Relaxed surfaces of Au3GaAl2Zn4Li10As10 (C222)

Miller indices refer to the conventional cell with roughly a = 6.0 Å, b = 29.8 Å, c = 6.0 Å. A slab's termination, or an adsorbate's site, needn't be the most stable one. Unless it was free, the lattice is the bulk crystal's, which may come from another functional.

A (150) slab (6 Al, 30 As, 9 Au, 3 Ga, 30 Li and 12 Zn atoms), relaxed in r2SCAN with the first 30 atoms held:
90
Lattice="5.9518 0 0 0 21.1484 0 0 0 25.141" pbc="T T F"
As 1.424 2.14 11.34
Al 0 4.16 11.435
Li 2.976 12.598 11.413
As 1.563 19.078 11.436
Li 2.976 0.04 11.545
As 1.346 6.319 11.479
Li 3.999 6.319 11.479
Al 0 8.478 11.523
Zn 0 12.663 11.479
As 1.563 14.709 11.522
Au 0 16.893 11.479
Li 2.976 16.893 11.479
Zn 0 21.123 11.48
As 1.424 10.498 11.619
Au 2.976 1.885 13.387
Li 0 18.843 13.426
Li 0 1.954 13.456
As 4.528 8.576 13.543
As 4.389 12.709 13.524
Li 1.953 4.207 13.594
As 4.606 4.207 13.594
Zn 2.976 10.56 13.602
Li 0 14.782 13.594
Ga 2.976 14.782 13.594
Zn 2.976 19.003 13.585
As 4.528 20.987 13.645
Li 0 6.46 13.732
As 4.389 16.854 13.664
Au 2.976 6.53 13.801
Li 0 10.72 13.762
As 1.329 6.274 6.867
As 1.394 10.505 6.935
Li 3.084 16.801 6.996
Li 3.058 0.068 7.052
As 1.59 2.218 7.124
Li 3.073 4.374 7.227
As 1.594 18.896 7.22
Li 4.179 10.455 7.264
As 1.516 14.756 7.312
Au 0.439 21.138 7.705
Zn 0.346 4.176 7.766
Zn 0.376 16.878 7.829
Al 0.779 8.348 7.922
Al 0.645 12.632 7.918
Au 2.608 6.725 9.091
Li 5.889 2.031 9.216
Li 5.799 6.222 9.164
Zn 2.876 2.115 9.259
Au 2.493 10.981 9.258
As 4.542 12.739 9.311
Zn 2.965 14.829 9.318
As 4.358 16.94 9.298
Ga 2.923 19.051 9.294
As 4.638 8.469 9.375
Li 5.935 19.053 9.382
As 4.362 21.112 9.406
As 4.407 4.196 9.501
Li 5.893 14.918 9.546
Li 5.791 10.61 9.624
Li 2.947 8.608 11.3
As 1.326 2.098 15.65
Li 2.992 8.409 15.62
As 1.424 19.061 15.607
As 1.546 10.481 15.736
Li 2.859 12.687 15.664
As 1.507 14.845 15.677
Al 5.934 21.092 15.718
Al 5.893 4.146 15.809
Zn 0.034 8.431 15.763
Zn 5.846 16.949 15.786
Li 2.947 16.985 15.808
Li 3.085 0.212 15.93
As 1.418 6.246 15.857
Au 5.683 12.879 15.852
Li 3.049 3.819 16.131
Zn 3.416 6.377 17.256
Ga 3.371 10.572 17.337
Zn 3.427 14.776 17.265
Au 3.358 19.011 17.31
As 4.532 8.517 17.811
Au 4.181 2.129 17.95
Li 0.143 10.809 17.869
Li 0.157 14.719 17.934
As 4.578 16.766 17.926
As 4.732 4.511 17.965
Li 0.263 18.747 18.02
As 4.859 20.954 17.952
As 4.303 12.627 18.11
Li 0.979 1.472 18.154
Li 0.24 6.538 18.196

A (101) slab (10 Al, 50 As, 15 Au, 5 Ga, 50 Li and 20 Zn atoms), relaxed in r2SCAN with the first 30 atoms held:
150
Lattice="8.435 0 0 0 29.931 0 0 0 23.3141" pbc="T T F"
Li 3.88 7.483 11.327
As 0.041 4.427 11.517
As 4.212 28.415 11.548
As 4.349 10.539 11.607
As 8.326 22.448 11.557
Li 2.1 0 11.657
Li 6.317 0 11.657
Zn 2.1 2.981 11.657
Zn 6.317 2.994 11.657
Li 6.317 5.791 11.657
Al 6.317 9.041 11.657
Au 2.1 9.273 11.657
As 8.286 10.539 11.707
Li 2.1 11.879 11.657
Li 6.317 12.21 11.657
Ga 2.1 14.965 11.657
Au 6.317 14.965 11.657
As 0.1 16.481 11.654
As 4.099 16.481 11.66
Li 6.317 17.721 11.657
Li 2.1 18.052 11.657
Au 2.1 20.658 11.657
Al 6.317 20.89 11.657
Li 6.317 24.14 11.657
Zn 2.1 26.95 11.657
Zn 6.317 26.937 11.657
As 4.158 4.427 11.797
As 4.309 22.448 11.758
As 8.423 28.415 11.766
Li 0.319 7.483 11.987
As 4.126 22.121 6.883
As 4.234 4.537 7.084
As 8.381 28.423 7.086
Li 2.11 6.01 7.242
Li 6.284 11.946 7.203
Li 2.12 12.444 7.181
Li 2.116 17.858 7.174
Li 6.264 18.421 7.232
Li 1.924 0.071 7.313
Li 6.42 0.085 7.322
Li 6.368 6.116 7.262
As 4.106 10.471 7.294
As 4.307 16.508 7.344
Li 2.306 24.106 7.254
As 0.104 10.667 7.352
As 8.317 16.541 7.367
As 0.127 22.545 7.424
As 0 4.496 7.491
As 4.158 28.492 7.451
Al 2.106 21.235 7.829
Au 6.351 21.282 7.807
Au 6.367 9.413 7.93
Au 2.089 15.341 7.933
Ga 6.316 15.37 7.891
Zn 1.961 27.342 7.917
Zn 6.342 27.331 7.851
Zn 2.241 3.407 7.971
Zn 6.209 3.435 8.003
Al 2.054 9.508 8.023
Li 4.282 7.932 8.308
Au 4.764 23.845 8.543
Zn 4.19 11.857 9.431
As 6.29 13.398 9.376
As 2.116 19.316 9.368
Au 8.404 29.682 9.419
As 2.178 1.489 9.535
As 6.234 1.496 9.546
Li 8.425 2.722 9.515
Au 4.502 5.51 9.467
Al 0.053 5.901 9.496
As 2.009 7.503 9.46
Zn 8.423 11.985 9.513
Zn 4.244 17.876 9.481
Zn 8.4 17.886 9.505
Li 4.315 20.984 9.507
Al 8.354 23.927 9.47
As 6.4 25.481 9.495
Li 4.14 26.613 9.494
Li 8.36 27.065 9.517
Ga 4.211 29.864 9.488
Li 8.388 9.158 9.574
Li 4.196 14.948 9.592
Li 8.426 14.945 9.584
Li 8.408 20.879 9.554
As 1.883 25.508 9.569
Li 4.197 2.944 9.693
As 6.452 7.445 9.678
As 2.107 13.382 9.65
As 6.309 19.351 9.681
Li 2.638 23.215 10.169
Li 1.562 23.215 13.145
Li 0.002 2.944 13.622
As 6.183 7.445 13.636
As 6.325 19.351 13.633
Li 4.246 9.158 13.74
As 2.093 13.382 13.664
Li 0.004 14.948 13.722
Li 4.209 14.945 13.73
As 2.316 25.508 13.745
As 2.021 1.489 13.779
As 6.4 1.496 13.768
Li 4.209 2.722 13.799
Au 8.133 5.51 13.847
Al 4.147 5.901 13.818
Zn 4.212 11.985 13.802
Zn 4.235 17.886 13.809
Zn 8.391 17.876 13.833
Li 4.226 20.879 13.76
Li 8.32 20.984 13.807
Al 4.281 23.927 13.844
As 6.235 25.481 13.819
Li 0.059 26.613 13.821
Li 4.274 27.065 13.797
Ga 8.424 29.864 13.827
As 2.19 7.503 13.854
Zn 0.01 11.857 13.883
As 6.345 13.398 13.938
As 2.083 19.316 13.946
Au 4.23 29.682 13.895
Au 7.871 23.845 14.772
Li 8.353 7.932 15.006
Zn 1.958 3.407 15.344
Zn 6.426 3.435 15.311
Al 2.145 9.508 15.291
Au 6.268 9.413 15.384
Au 2.11 15.341 15.381
Ga 6.319 15.37 15.423
Zn 2.239 27.342 15.397
Al 2.094 21.235 15.485
Au 6.284 21.282 15.507
Zn 6.293 27.331 15.463
As 4.199 4.496 15.823
As 4.317 16.541 15.947
As 4.073 22.545 15.89
As 0.041 28.492 15.863
Li 2.276 0.071 16.001
Li 6.215 0.085 15.992
As 0.094 10.471 16.02
As 4.095 10.667 15.962
As 8.327 16.508 15.97
Li 2.09 6.01 16.072
Li 6.267 6.116 16.052
Li 6.351 11.946 16.111
Li 2.08 12.444 16.133
Li 2.084 17.858 16.14
Li 6.37 18.421 16.082
Li 1.894 24.106 16.06
As 8.401 4.537 16.231
As 4.253 28.423 16.228
As 0.074 22.121 16.432

A (041) slab (6 Al, 30 As, 9 Au, 3 Ga, 30 Li and 12 Zn atoms), relaxed in r2SCAN with the first 33 atoms held:
90
Lattice="5.9772 0 0 -2.9886 19.1222 0 0 0 27.8802" pbc="T T F"
Au 0 9.11 11.454
Li 4.483 7.072 11.768
As 1.629 11.066 11.881
Li 2.989 13.261 11.955
Zn 0 13.074 12.103
As 1.415 15.204 12.406
Ga 0 17.27 12.568
Li 2.989 17.27 12.568
As 4.403 0.213 12.731
Zn 2.989 2.343 13.034
Li 0 2.156 13.182
As 4.617 4.351 13.256
Li 1.494 8.345 13.369
Au 2.989 6.308 13.683
As 4.483 8.723 13.844
Li 0 10.885 13.844
Al 2.989 10.781 13.927
As -1.629 12.839 14.11
Zn 2.989 14.937 14.424
Li 0 14.854 14.49
As -1.415 16.963 14.618
Au 0 0 14.897
Li 2.989 0 14.897
As 1.574 2.159 15.177
Li 2.989 4.268 15.305
Zn 0 4.186 15.371
As 1.36 6.283 15.685
Al 0 8.341 15.868
Li 2.989 8.237 15.951
As 1.494 10.399 15.951
Au 0 12.814 16.112
Li -1.494 10.777 16.426
As 1.629 14.771 16.539
As 1.727 7.364 7.149
Li 2.902 5.157 7.214
Li 3.195 9.418 7.17
As 1.561 11.48 7.687
Li 3.107 13.709 7.882
As 1.335 15.608 7.855
Zn 0.467 9.26 7.996
Li 3.091 17.63 8.259
Ga 0.39 13.462 8.39
As 4.557 0.594 8.46
Li -0.027 2.735 8.726
Zn 0.4 17.647 8.884
Li 0.081 6.855 8.993
Au 3.307 2.713 9.244
As 4.47 5.004 9.21
Al 2.896 7.072 9.277
As 4.409 9.071 9.451
Zn 3.021 11.142 9.748
Li 0.006 11.147 9.852
As -1.44 13.239 9.97
Au 2.754 15.553 10.106
Li -0.103 15.4 10.271
As -1.492 17.547 10.502
Zn 5.837 0.483 10.615
Li 2.935 0.556 10.609
As 1.334 2.562 10.984
Al 0.03 4.658 11.208
Li 2.952 4.601 11.276
As 1.464 6.733 11.335
Li 2.803 12.633 16.35
Li 2.928 16.948 16.558
Zn -0.019 16.833 16.776
As 1.377 18.93 17.103
Li -0.014 1.965 17.215
Ga 2.949 1.931 17.311
As 4.391 3.987 17.423
Zn 2.89 6.111 17.788
Li -0.075 6.071 17.87
As 4.53 8.288 17.887
Li -0.117 14.445 18.24
Au 2.431 10.455 18.399
As -1.568 12.406 18.433
Zn -2.667 18.85 18.597
Al 2.978 14.503 18.709
As -1.644 16.619 18.757
Au 0.459 3.877 19.108
As 1.615 1.605 19.363
Zn 0.451 8.146 19.447
Li 0.066 18.579 19.427
Al 0.563 11.996 19.616
Li 3.085 3.925 19.772
As 1.601 6.032 19.906
Li 3.113 8.1 20.093
Au 0.073 15.745 20.287
As 1.318 10.002 20.727
As 1.674 13.948 20.687
Li 3.242 11.765 20.78

A (111) slab (6 Al, 30 As, 9 Au, 3 Ga, 30 Li and 12 Zn atoms), relaxed in r2SCAN with the first 30 atoms held:
90
Lattice="8.435 0 0 2.1177 15.1133 0 0 0 26.3584" pbc="T T F"
Zn 4.218 11.867 11.288
Zn 8.435 11.854 11.286
As 6.33 13.334 11.384
As 2.105 13.303 11.601
Li 4.218 14.819 11.704
Li 8.435 14.819 11.704
Zn 2.1 2.658 12.12
Zn 6.317 2.67 12.122
As 8.476 4.109 12.183
Li 3.88 7.161 12.422
As 4.158 4.07 12.46
Li 6.317 5.44 12.512
Al 6.317 8.659 12.965
Au 2.1 8.888 12.998
Li 8.754 7.069 13.074
As 4.349 10.148 13.125
As 8.286 10.134 13.224
Li 2.1 11.469 13.361
Li 6.317 11.797 13.408
Ga 2.1 14.525 13.792
Au 6.317 14.525 13.792
As 1.981 0.912 14.006
As 6.418 0.913 14.001
Li 4.2 2.14 14.177
Li 8.417 2.467 14.223
Au 8.417 5.049 14.586
Al 4.2 5.278 14.619
As 6.208 6.835 14.737
As 2.191 6.807 14.936
Li 4.2 8.496 15.072
As 2.116 13.899 6.969
As 6.308 13.972 7.282
Li 1.939 0.369 7.406
Li 6.492 0.415 7.384
Zn 4.154 12.7 7.494
Zn 8.481 12.799 7.533
As 4.245 4.893 7.788
Li 2.025 6.247 8.062
As 8.44 4.673 8.172
Li 6.461 6.339 8.173
Zn 2.276 3.591 8.496
Zn 6.186 3.598 8.52
As 4.145 10.651 8.915
As 8.491 10.746 8.918
Li 6.303 12.118 9.149
Li 2.117 12.407 9.215
Li 4.291 7.779 9.272
Au 6.337 9.405 9.296
Al 2.062 9.512 9.28
Au 10.521 15.011 9.418
Ga 6.324 15.065 9.522
As 2.182 1.465 9.76
As 6.23 1.461 9.768
Li 8.427 2.722 9.996
Li 4.199 2.837 10.239
Au 4.551 5.378 10.306
Al 8.503 5.814 10.357
As 2.035 7.426 10.474
As 6.463 7.317 10.742
Li 8.422 9 10.951
Li 8.245 8.111 15.643
Zn 4.202 11.191 15.565
Zn 8.464 11.257 15.596
As 2.117 12.699 15.555
As 6.327 12.644 15.836
Li 4.231 14.207 15.842
Li 8.44 14.21 15.848
Zn 2.158 2.077 16.344
Zn 6.322 2.064 16.347
As 4.281 3.52 16.343
As 8.425 3.419 16.62
Li 2.16 4.887 16.708
Al 2.253 8.13 17.243
Li 5.308 7.234 17.281
As 4.201 9.563 17.408
As 8.845 9.752 17.52
Au 2.133 14.427 17.51
Li 6.438 10.518 17.599
Ga 6.34 14.393 17.565
Li 2.412 11.302 17.943
As 2.224 0.391 18.234
As 6.229 0.373 18.235
Al 8.319 5.291 18.173
Au 7.435 7.923 18.43
Au 4.277 5.158 18.454
Li 8.426 1.724 18.592
Li 4.261 2.139 18.564
As 2.042 6.29 18.893
As 6.457 5.896 19.555
Li 8.641 6.789 20.581

A (151) slab (6 Al, 30 As, 9 Au, 3 Ga, 30 Li and 12 Zn atoms), relaxed in r2SCAN with the first 32 atoms held:
90
Lattice="8.435 0 0 2.1536 18.3067 0 0 0 24.1397" pbc="T T F"
Li 4.591 12 10.134
Au 4.253 9.512 10.558
Au 4.235 2.429 10.727
Ga 8.453 2.429 10.727
Zn 2.136 6.081 10.72
Zn 6.353 6.091 10.727
Al 8.471 9.701 10.691
Zn 4.271 17.074 10.726
Zn 8.489 17.084 10.734
Al 2.154 13.464 10.762
Au 6.371 13.653 10.896
As 8.512 7.343 11.438
As 0.012 0.038 11.488
As 2.045 11.033 11.507
As 2.017 3.666 11.602
As 6.454 3.67 11.597
As 8.62 14.716 11.584
As 4.194 7.182 11.667
As 6.462 10.917 11.671
As 4.122 14.659 11.665
As 6.377 18.219 11.667
Li 4.235 4.681 12.314
Li 6.353 8.378 12.338
Li 6.371 15.784 12.397
Li 2.118 1.215 12.451
Li 6.335 1.215 12.451
Li 8.453 4.952 12.504
Li 8.471 12.358 12.563
Li 2.154 16.054 12.588
Li 3.916 9.95 13.043
Li 8.79 9.571 13.582
Au 8.453 7.083 14.005
Al 4.295 12.284 7.383
Ga 4.264 4.913 7.527
Au 8.567 12.11 7.528
Zn 6.345 1.175 7.646
Zn 2.193 1.236 7.682
As 4.276 2.5 7.742
Zn 2.182 8.55 7.682
Al 6.475 15.846 7.681
Au 8.461 4.83 7.814
Zn 6.302 8.6 7.789
As 4.259 9.863 7.825
As 6.377 13.42 7.822
Au 2.254 15.887 7.857
As 2.225 6.113 7.999
As 6.28 6.132 8.02
As 4.457 17.137 8.033
As 8.473 2.333 8.092
As 8.452 9.648 8.108
As 2.249 13.393 8.097
As 8.471 17.089 8.089
Li 8.471 7.205 8.943
Li 2.148 10.925 8.977
Li 2.217 18.213 9.005
Li 6.31 3.645 9.087
Li 2.195 3.652 9.088
Li 4.324 14.718 9.132
Li 4.288 0.119 9.205
Li 4.24 7.282 9.171
Li 8.154 12.312 9.882
Ga 4.226 0.011 14.23
Zn 2.084 3.614 14.201
Zn 6.364 3.601 14.204
Al 4.161 7.265 14.197
Al 6.327 11.057 14.243
Zn 4.215 14.603 14.243
Zn 8.515 14.665 14.232
Au 2.16 18.292 14.326
As 4.244 4.918 14.929
As 6.23 8.623 14.941
Au 2.132 10.95 14.922
As 6.371 15.894 14.974
As 2.243 1.246 15.056
As 6.205 1.237 15.055
As 8.432 4.678 15.117
As 2.194 8.383 15.136
As 4.371 12.231 15.075
As 2.152 15.73 15.14
As 8.313 12.185 15.167
Li 6.463 6.109 15.688
Li 8.436 2.233 15.807
Li 4.172 17.095 15.78
Li 8.575 17.1 15.804
Li 1.994 5.976 15.855
Li 2.148 13.374 15.893
Li 4.231 2.562 15.959
Li 8.486 9.534 16.133
Li 4.217 9.795 16.1
Li 6.329 13.554 16.06
